Relaxed structures: F-43m GaAs(110) on P63/mmc InGaO3(11-20)

3 cells of GaAs(110) on 1 of InGaO3(11-20), with [001] along [1-100]; the film is strained by +1.8% and +0.4% in the plane and −0.6% along its normal. The learned potential PET-MAD placed the film on the substrate, for up to three pairs of terminations. DFT then relaxed up to 6 Å on each side of the interface, with the rest of the substrate held and the rest of the film rigid, and the same atoms of each slab alone.

The interface (36 As, 58 Ga, 22 In and 66 O atoms), relaxed in r2SCAN+rVV10:
182
Lattice="5.753 0 0 0 12.0271 0 0 0 56" pbc="T T F"
O 3.847 4.84 7.517
O 1.907 10.853 7.521
O 4.141 1.071 7.565
O 0.245 3.335 7.624
O 1.613 7.084 7.565
O 5.511 9.346 7.622
In 0.028 5.654 7.722
In 5.726 11.667 7.721
Ga 4.187 2.96 7.798
Ga 1.568 8.974 7.797
In 2.872 0.064 9.141
In 2.881 6.08 9.14
O 0.965 1.006 9.161
O 4.788 7.021 9.161
O 2.98 2.9 9.266
Ga 1.085 2.981 9.253
O 2.774 8.911 9.266
Ga 4.669 8.995 9.252
O 1.109 4.961 9.426
O 4.646 10.973 9.425
In 5.741 0.053 10.932
O 3.823 1.057 10.936
O 0.05 2.939 10.886
Ga 3.882 3.018 10.947
O 3.876 4.973 10.882
In 0.012 6.068 10.932
O 1.93 7.071 10.936
Ga 1.872 9.032 10.947
O 5.703 8.95 10.886
O 1.877 10.986 10.882
In 2.877 0 12.569
O 0.959 1.052 12.569
Ga 0.959 3.007 12.569
O 2.877 3.007 12.569
O 0.959 4.962 12.569
In 2.877 6.014 12.569
O 4.794 7.065 12.569
O 2.877 9.02 12.569
Ga 4.794 9.02 12.569
O 4.794 10.976 12.569
In 0 0 14.23
O 3.835 1.052 14.23
O 0 3.007 14.23
Ga 3.835 3.007 14.23
O 3.835 4.962 14.23
In 0 6.014 14.23
O 1.918 7.065 14.23
O 0 9.02 14.23
Ga 1.918 9.02 14.23
O 1.918 10.976 14.23
In 2.877 0 15.89
O 0.959 1.052 15.89
Ga 0.959 3.007 15.89
O 2.877 3.007 15.89
O 0.959 4.962 15.89
In 2.877 6.014 15.89
O 4.794 7.065 15.89
O 2.877 9.02 15.89
Ga 4.794 9.02 15.89
O 4.794 10.976 15.89
In 0 0 17.551
O 3.835 1.052 17.551
O 0 3.007 17.551
Ga 3.835 3.007 17.551
O 3.835 4.962 17.551
In 0 6.014 17.551
O 1.918 7.065 17.551
O 0 9.02 17.551
Ga 1.918 9.02 17.551
O 1.918 10.976 17.551
In 2.877 0 19.212
O 0.959 1.052 19.212
Ga 0.959 3.007 19.212
O 2.877 3.007 19.212
O 0.959 4.962 19.212
In 2.877 6.014 19.212
O 4.794 7.065 19.212
O 2.877 9.02 19.212
Ga 4.794 9.02 19.212
O 4.794 10.976 19.212
O 3.81 1.037 20.838
Ga 3.846 2.96 20.826
O 0.011 8.968 20.796
Ga 1.926 9.012 20.849
O 1.838 10.937 20.812
In 5.713 0.056 20.885
O 0.014 2.961 20.855
O 3.877 4.99 20.901
In 0.013 6.026 20.908
O 1.944 7.055 20.987
O 2.819 3.054 22.39
O 3.149 9.158 22.363
Ga 0.963 2.954 22.482
Ga 5 8.974 22.507
O 1.147 0.903 22.577
O 0.942 4.945 22.628
In 2.896 5.965 22.625
In 2.72 11.625 22.619
O 4.897 7.063 22.729
O 4.705 11.364 22.72
O 0.668 9.641 23.356
O 5.47 2.583 23.795
Ga 3.757 3.165 24.005
Ga 2.175 8.934 24.017
In 5.566 0.46 24.221
O 3.781 4.953 24.25
In 5.696 5.854 24.313
O 2.247 7.144 24.434
O 2.835 10.495 24.778
O 3.038 1.862 25.002
As 0.881 4.622 26.42
Ga 2.041 6.792 26.441
As 0.39 8.566 26.356
Ga 2.072 2.394 26.461
Ga 1.993 10.486 26.461
As 0.61 0.461 26.621
Ga 5.016 4.624 28.295
As 3.603 6.634 28.332
As 3.537 2.625 28.401
As 3.483 10.537 28.414
Ga 4.811 0.546 28.482
Ga 5.016 8.617 28.466
As 0.635 4.599 30.348
Ga 2.111 6.572 30.324
As 0.638 0.585 30.371
Ga 2.068 2.608 30.371
As 0.681 8.581 30.424
Ga 2.055 10.598 30.388
Ga 4.953 0.579 32.352
As 3.522 2.584 32.352
Ga 4.953 4.588 32.352
As 3.522 6.593 32.352
Ga 4.953 8.597 32.352
As 3.522 10.602 32.352
As 0.645 0.58 34.338
Ga 2.076 2.584 34.338
As 0.645 4.589 34.338
Ga 2.076 6.593 34.338
As 0.645 8.598 34.338
Ga 2.076 10.602 34.338
Ga 4.953 0.579 36.324
As 3.522 2.584 36.323
Ga 4.953 4.588 36.324
As 3.522 6.593 36.323
Ga 4.953 8.597 36.324
As 3.522 10.602 36.323
As 0.645 0.58 38.309
Ga 2.076 2.584 38.309
As 0.645 4.589 38.309
Ga 2.076 6.593 38.309
As 0.645 8.598 38.309
Ga 2.076 10.602 38.309
Ga 4.953 0.579 40.295
As 3.522 2.584 40.295
Ga 4.953 4.588 40.295
As 3.522 6.593 40.295
Ga 4.953 8.597 40.295
As 3.522 10.602 40.295
As 0.645 0.58 42.28
Ga 2.076 2.584 42.281
As 0.645 4.589 42.28
Ga 2.076 6.593 42.281
As 0.645 8.598 42.28
Ga 2.076 10.602 42.281
Ga 4.939 0.579 44.25
As 3.498 2.584 44.279
Ga 4.939 4.588 44.25
As 3.498 6.593 44.279
Ga 4.939 8.597 44.25
As 3.498 10.602 44.279
As 0.657 0.576 46.237
As 0.657 4.585 46.237
As 0.657 8.594 46.237
Ga 2.09 2.581 46.33
Ga 2.09 6.59 46.33
Ga 2.09 10.599 46.33
Ga 4.549 0.572 47.79
Ga 4.549 4.581 47.79
Ga 4.549 8.591 47.79
As 3.353 2.576 48.458
As 3.353 6.585 48.458
As 3.353 10.594 48.458

The strained slab of F-43m GaAs(110) alone (36 As and 36 Ga atoms), relaxed in r2SCAN+rVV10:
72
Lattice="5.753 0 0 0 12.0271 0 0 0 35.84" pbc="T T F"
As 0.474 0.557 6.78
As 0.474 4.566 6.78
As 0.474 8.575 6.78
Ga 1.669 2.562 7.445
Ga 1.67 6.571 7.445
Ga 1.669 10.581 7.445
Ga 4.965 0.561 8.906
Ga 4.966 4.571 8.906
Ga 4.966 8.579 8.906
As 3.533 2.566 8.996
As 3.533 6.575 8.996
As 3.532 10.584 8.996
As 0.623 0.565 10.956
Ga 2.066 2.569 10.985
As 0.624 4.574 10.957
Ga 2.066 6.578 10.985
As 0.624 8.583 10.956
Ga 2.065 10.587 10.985
Ga 4.953 0.565 12.955
As 3.522 2.57 12.955
Ga 4.953 4.574 12.955
As 3.522 6.579 12.955
Ga 4.953 8.582 12.955
As 3.522 10.588 12.955
As 0.645 0.565 14.94
Ga 2.076 2.569 14.941
As 0.645 4.574 14.94
Ga 2.076 6.578 14.941
As 0.645 8.583 14.94
Ga 2.076 10.587 14.941
Ga 4.953 0.565 16.926
As 3.522 2.57 16.926
Ga 4.953 4.574 16.926
As 3.522 6.579 16.926
Ga 4.953 8.582 16.926
As 3.522 10.588 16.926
As 0.645 0.565 18.912
Ga 2.076 2.569 18.912
As 0.645 4.574 18.912
Ga 2.076 6.578 18.912
As 0.645 8.583 18.912
Ga 2.076 10.587 18.912
Ga 4.953 0.565 20.898
As 3.522 2.57 20.897
Ga 4.953 4.574 20.898
As 3.522 6.579 20.897
Ga 4.953 8.582 20.898
As 3.522 10.588 20.897
As 0.645 0.565 22.883
Ga 2.076 2.569 22.883
As 0.645 4.574 22.883
Ga 2.076 6.578 22.883
As 0.645 8.583 22.883
Ga 2.076 10.587 22.883
Ga 4.939 0.565 24.853
As 3.498 2.569 24.882
Ga 4.939 4.574 24.853
As 3.498 6.578 24.882
Ga 4.939 8.583 24.853
As 3.498 10.587 24.882
As 0.657 0.561 26.84
As 0.657 4.57 26.84
As 0.657 8.579 26.84
Ga 2.09 2.566 26.932
Ga 2.09 6.575 26.932
Ga 2.09 10.584 26.932
Ga 4.549 0.558 28.392
Ga 4.549 4.567 28.392
Ga 4.549 8.576 28.392
As 3.353 2.561 29.06
As 3.353 6.57 29.06
As 3.353 10.579 29.06
